Relaxed structures: R-3m Sr2NBr(10-11) on Fd-3m Si(100)

4 cells of Sr2NBr(10-11) on 8 of Si(100), with [1-210] along [011]; the film is strained by +4.2% and −2.1% in the plane and −0.2% along its normal. The learned potential PET-MAD placed the film on the substrate, for up to three pairs of terminations. DFT then relaxed up to 6 Å on each side of the interface, with the rest of the substrate held and the rest of the film rigid, and the same atoms of each slab alone.

The interface (24 Br, 16 H, 24 N, 136 Si and 48 Sr atoms), relaxed in r2SCAN+rVV10:
248
Lattice="-7.6806 0 0 -3.8403 -15.3612 0 0 0 57.6" pbc="T T F"
H -9.598 -13.702 6.575
H -5.758 -13.702 6.575
H -9.598 -9.861 6.575
H -5.758 -9.861 6.575
H -5.758 -6.021 6.575
H -1.918 -6.021 6.575
H -5.758 -2.181 6.575
H -1.918 -2.181 6.575
H -9.606 -11.671 7.725
H -5.766 -11.671 7.725
H -9.606 -7.83 7.725
H -5.766 -7.83 7.725
H -5.766 -3.99 7.725
H -1.926 -3.99 7.725
H -5.766 -0.15 7.725
H -1.926 -0.15 7.725
Si -9.601 -13.138 7.948
Si -5.761 -13.138 7.948
Si -9.601 -9.298 7.948
Si -5.761 -9.298 7.948
Si -5.761 -5.457 7.948
Si -1.92 -5.457 7.948
Si -5.761 -1.617 7.948
Si -1.92 -1.617 7.948
Si -7.682 -13.466 9.24
Si -3.842 -13.466 9.24
Si -7.682 -9.625 9.24
Si -3.842 -9.625 9.24
Si -7.682 -5.785 9.24
Si -3.842 -5.785 9.24
Si -7.682 -1.945 9.24
Si -3.842 -1.945 9.24
Si -7.68 -11.543 10.596
Si -3.84 -11.543 10.596
Si -7.68 -7.703 10.596
Si -3.84 -7.703 10.596
Si -7.68 -3.863 10.596
Si -3.84 -3.863 10.596
Si -7.68 -0.022 10.596
Si -3.84 -0.022 10.596
Si -9.601 -15.359 11.952
Si -5.761 -15.359 11.952
Si -9.601 -11.519 11.952
Si -5.761 -11.519 11.952
Si -5.761 -7.679 11.952
Si -1.921 -7.679 11.952
Si -5.761 -3.838 11.952
Si -1.921 -3.838 11.952
Si -9.601 -13.441 13.307
Si -5.76 -13.441 13.307
Si -9.601 -9.601 13.307
Si -5.76 -9.601 13.307
Si -5.76 -5.76 13.307
Si -1.92 -5.76 13.307
Si -5.76 -1.92 13.307
Si -1.92 -1.92 13.307
Si -7.681 -13.441 14.664
Si -3.84 -13.441 14.664
Si -7.681 -9.601 14.664
Si -3.84 -9.601 14.664
Si -7.681 -5.76 14.664
Si -3.84 -5.76 14.664
Si -7.681 -1.92 14.664
Si -3.84 -1.92 14.664
Si -7.681 -11.521 16.022
Si -3.84 -11.521 16.022
Si -7.681 -7.681 16.022
Si -3.84 -7.681 16.022
Si -7.681 -3.84 16.022
Si -3.84 -3.84 16.022
Si -3.84 0 16.022
Si 0 0 16.022
Si -9.601 -11.521 17.38
Si -5.76 -11.521 17.38
Si -5.76 -7.681 17.38
Si -1.92 -7.681 17.38
Si -5.76 -3.84 17.38
Si -1.92 -3.84 17.38
Si -5.76 0 17.38
Si -1.92 0 17.38
Si -9.601 -13.441 18.738
Si -5.76 -13.441 18.738
Si -9.601 -9.601 18.738
Si -5.76 -9.601 18.738
Si -5.76 -5.76 18.738
Si -1.92 -5.76 18.738
Si -5.76 -1.92 18.738
Si -1.92 -1.92 18.738
Si -7.681 -13.441 20.095
Si -3.84 -13.441 20.095
Si -7.681 -9.601 20.095
Si -3.84 -9.601 20.095
Si -7.681 -5.76 20.095
Si -3.84 -5.76 20.095
Si -7.681 -1.92 20.095
Si -3.84 -1.92 20.095
Si -7.681 -11.521 21.453
Si -3.84 -11.521 21.453
Si -7.681 -7.681 21.453
Si -3.84 -7.681 21.453
Si -7.681 -3.84 21.453
Si -3.84 -3.84 21.453
Si -3.84 0 21.453
Si 0 0 21.453
Si -9.601 -11.521 22.811
Si -5.76 -11.521 22.811
Si -5.76 -7.681 22.811
Si -1.92 -7.681 22.811
Si -5.76 -3.84 22.811
Si -1.92 -3.84 22.811
Si -5.76 0 22.811
Si -1.92 0 22.811
Si -9.601 -13.441 24.169
Si -5.76 -13.441 24.169
Si -9.601 -9.601 24.169
Si -5.76 -9.601 24.169
Si -5.76 -5.76 24.169
Si -1.92 -5.76 24.169
Si -5.76 -1.92 24.169
Si -1.92 -1.92 24.169
Si -3.835 -13.436 25.46
Si -7.659 -9.678 25.541
Si -3.861 -9.528 25.527
Si -7.699 -5.853 25.513
Si -3.837 -5.668 25.54
Si -7.681 -1.942 25.47
Si -7.668 -13.452 25.612
Si -3.84 -1.904 25.601
Si -3.819 -11.515 26.766
Si -7.723 -3.893 26.754
Si -0.01 0 26.771
Si -7.726 -7.788 26.898
Si -3.904 -7.558 26.889
Si -7.646 -11.534 27.019
Si -3.865 -3.804 27.019
Si -3.719 -0.005 27.034
Si -9.652 -15.267 28.149
Si -9.695 -11.443 28.232
Si -1.981 -7.695 28.238
Si -1.821 -3.744 28.245
Si -5.604 -11.662 28.285
Si -5.843 -7.54 28.297
Si -5.925 -3.977 28.251
Si -5.525 -15.32 28.408
Si -4.993 -9.59 29.125
Si -6.57 -1.921 29.101
Si -1.466 -5.707 29.417
Si -10.078 -13.374 29.466
Si -2.608 -9.595 29.656
Si -1.218 -1.935 29.741
Si -4.803 -13.38 29.848
Si -6.756 -5.673 29.856
Sr -7.401 -14.746 30.975
Sr -4.16 -7.017 31.015
Br -4.923 -2.191 31.054
Br -6.287 -9.746 31.21
N -5.113 -13.528 31.544
N -6.436 -5.799 31.542
Sr -8.505 -7.632 31.637
Sr -10.848 -15.303 31.711
Sr -10.402 -11.974 32.398
Sr -1.133 -4.305 32.378
N -8.744 -13.73 32.708
N -2.76 -6.095 32.718
Sr -6.716 -12.289 33.29
Sr -4.763 -4.58 33.317
Br -8.561 -9.727 34.025
Br -6.879 -2.062 34.08
Br -2.898 -2.095 34.052
Br -4.605 -9.85 34.202
Sr -8.735 -14.781 34.898
Sr -2.779 -7.107 34.923
Sr -4.842 -14.868 35.099
Sr -6.669 -7.188 35.058
N -6.69 -13.319 35.771
N -4.826 -5.626 35.755
N -10.668 -13.462 35.963
N -8.507 -5.776 35.962
Sr -8.632 -11.804 36.696
Sr -4.792 -11.804 36.696
Sr -6.712 -4.124 36.696
Sr -2.872 -4.124 36.696
Br -6.711 -9.216 37.475
Br -2.871 -9.216 37.475
Br -4.791 -1.535 37.475
Br -0.951 -1.535 37.475
Sr -10.549 -14.304 38.251
Sr -6.708 -14.304 38.251
Sr -8.628 -6.623 38.251
Sr -4.788 -6.623 38.251
N -8.631 -12.784 39.151
N -4.791 -12.784 39.151
N -6.711 -5.103 39.151
N -2.871 -5.103 39.151
Sr -6.712 -11.26 40.046
Sr -2.872 -11.26 40.046
Sr -4.792 -3.58 40.046
Sr -0.952 -3.58 40.046
Br -8.631 -8.672 40.825
Br -4.791 -8.672 40.825
Br -6.711 -0.991 40.825
Br -2.871 -0.991 40.825
Sr -8.628 -13.76 41.602
Sr -4.788 -13.76 41.602
Sr -6.708 -6.079 41.602
Sr -2.868 -6.079 41.602
N -10.551 -12.239 42.501
N -6.711 -12.239 42.501
N -8.631 -4.559 42.501
N -4.791 -4.559 42.501
Sr -8.632 -10.716 43.396
Sr -4.792 -10.716 43.396
Sr -6.712 -3.036 43.396
Sr -2.872 -3.036 43.396
Br -6.711 -8.128 44.175
Br -2.871 -8.128 44.175
Br -4.791 -0.447 44.175
Br -0.951 -0.447 44.175
Sr -10.549 -13.216 44.952
Sr -6.708 -13.216 44.952
Sr -8.628 -5.535 44.952
Sr -4.788 -5.535 44.952
N -8.632 -11.705 45.81
N -4.794 -11.69 45.824
N -6.712 -4.024 45.81
N -2.874 -4.009 45.824
Sr -6.736 -10.142 46.648
Sr -4.815 -2.461 46.648
Sr -2.849 -10.125 46.674
Sr -0.929 -2.444 46.674
Br -10.588 -15.167 47.611
Br -6.68 -15.164 47.612
Br -8.668 -7.486 47.611
Br -4.76 -7.483 47.612
Sr -4.779 -12.537 48.294
Sr -2.859 -4.856 48.294
Sr -8.636 -12.628 48.454
Sr -6.715 -4.948 48.454
N -6.716 -10.94 49.004
N -2.874 -10.902 49.029
N -4.796 -3.259 49.004
N -0.954 -3.221 49.029
Sr -8.566 -9.656 49.983
Sr -4.859 -9.657 49.984
Sr -6.646 -1.975 49.983
Sr -2.939 -1.976 49.984
Br -8.637 -15.038 51.056
Br -6.717 -7.358 51.056

The strained slab of R-3m Sr2NBr(10-11) alone (24 Br, 24 N and 48 Sr atoms), relaxed in r2SCAN+rVV10:
96
Lattice="-7.6806 0 0 -3.8403 -15.3612 0 0 0 33.6" pbc="T T F"
Br -6.72 -9.978 6.551
Br -4.8 -2.299 6.551
Sr -8.573 -7.683 7.665
Sr -4.868 -7.684 7.658
Sr -6.653 -0.004 7.666
Sr -2.948 -0.004 7.658
N -8.636 -14.079 8.648
N -4.801 -14.128 8.614
N -6.716 -6.397 8.647
N -2.882 -6.447 8.613
Sr -6.713 -12.4 9.187
Sr -4.793 -4.719 9.185
Sr -10.567 -12.476 9.346
Sr -8.647 -4.795 9.347
Br -8.675 -9.855 9.986
Br -4.769 -9.85 9.987
Br -6.755 -2.174 9.987
Br -2.849 -2.17 9.987
Sr -8.617 -14.892 10.981
Sr -4.821 -14.908 10.954
Sr -6.696 -7.21 10.981
Sr -2.901 -7.227 10.954
N -10.559 -13.327 11.793
N -6.718 -13.317 11.807
N -8.639 -5.646 11.792
N -4.798 -5.637 11.807
Sr -8.64 -11.804 12.667
Sr -4.8 -11.804 12.667
Sr -6.72 -4.124 12.667
Sr -2.88 -4.124 12.667
Br -6.719 -9.216 13.445
Br -2.879 -9.216 13.445
Br -4.799 -1.535 13.445
Br -0.959 -1.535 13.445
Sr -10.556 -14.304 14.222
Sr -6.716 -14.304 14.222
Sr -8.636 -6.623 14.222
Sr -4.796 -6.623 14.222
N -8.639 -12.784 15.122
N -4.799 -12.784 15.122
N -6.719 -5.103 15.122
N -2.878 -5.103 15.122
Sr -6.72 -11.26 16.017
Sr -2.88 -11.26 16.017
Sr -4.8 -3.58 16.017
Sr -0.96 -3.58 16.017
Br -8.639 -8.672 16.796
Br -4.799 -8.672 16.796
Br -6.719 -0.991 16.796
Br -2.879 -0.991 16.796
Sr -8.636 -13.76 17.572
Sr -4.796 -13.76 17.572
Sr -6.716 -6.079 17.572
Sr -2.876 -6.079 17.572
N -10.559 -12.239 18.472
N -6.719 -12.239 18.472
N -8.639 -4.559 18.472
N -4.799 -4.559 18.472
Sr -8.64 -10.716 19.367
Sr -4.8 -10.716 19.367
Sr -6.72 -3.036 19.367
Sr -2.88 -3.036 19.367
Br -6.719 -8.128 20.146
Br -2.879 -8.128 20.146
Br -4.799 -0.447 20.146
Br -0.959 -0.447 20.146
Sr -10.556 -13.216 20.922
Sr -6.716 -13.216 20.922
Sr -8.636 -5.535 20.922
Sr -4.796 -5.535 20.922
N -8.64 -11.705 21.78
N -4.802 -11.69 21.795
N -6.719 -4.024 21.78
N -2.882 -4.009 21.795
Sr -6.743 -10.142 22.619
Sr -2.857 -10.125 22.645
Sr -4.823 -2.461 22.619
Sr -0.937 -2.444 22.645
Br -10.596 -15.167 23.582
Br -6.688 -15.164 23.582
Br -8.676 -7.486 23.582
Br -4.768 -7.483 23.582
Sr -4.787 -12.537 24.265
Sr -2.866 -4.856 24.265
Sr -8.643 -12.628 24.425
Sr -6.723 -4.948 24.425
N -6.724 -10.94 24.975
N -2.882 -10.902 25
N -4.804 -3.259 24.975
N -0.962 -3.221 25
Sr -8.574 -9.656 25.953
Sr -4.867 -9.657 25.954
Sr -6.654 -1.975 25.953
Sr -2.947 -1.976 25.954
Br -8.645 -15.038 27.027
Br -6.725 -7.358 27.027
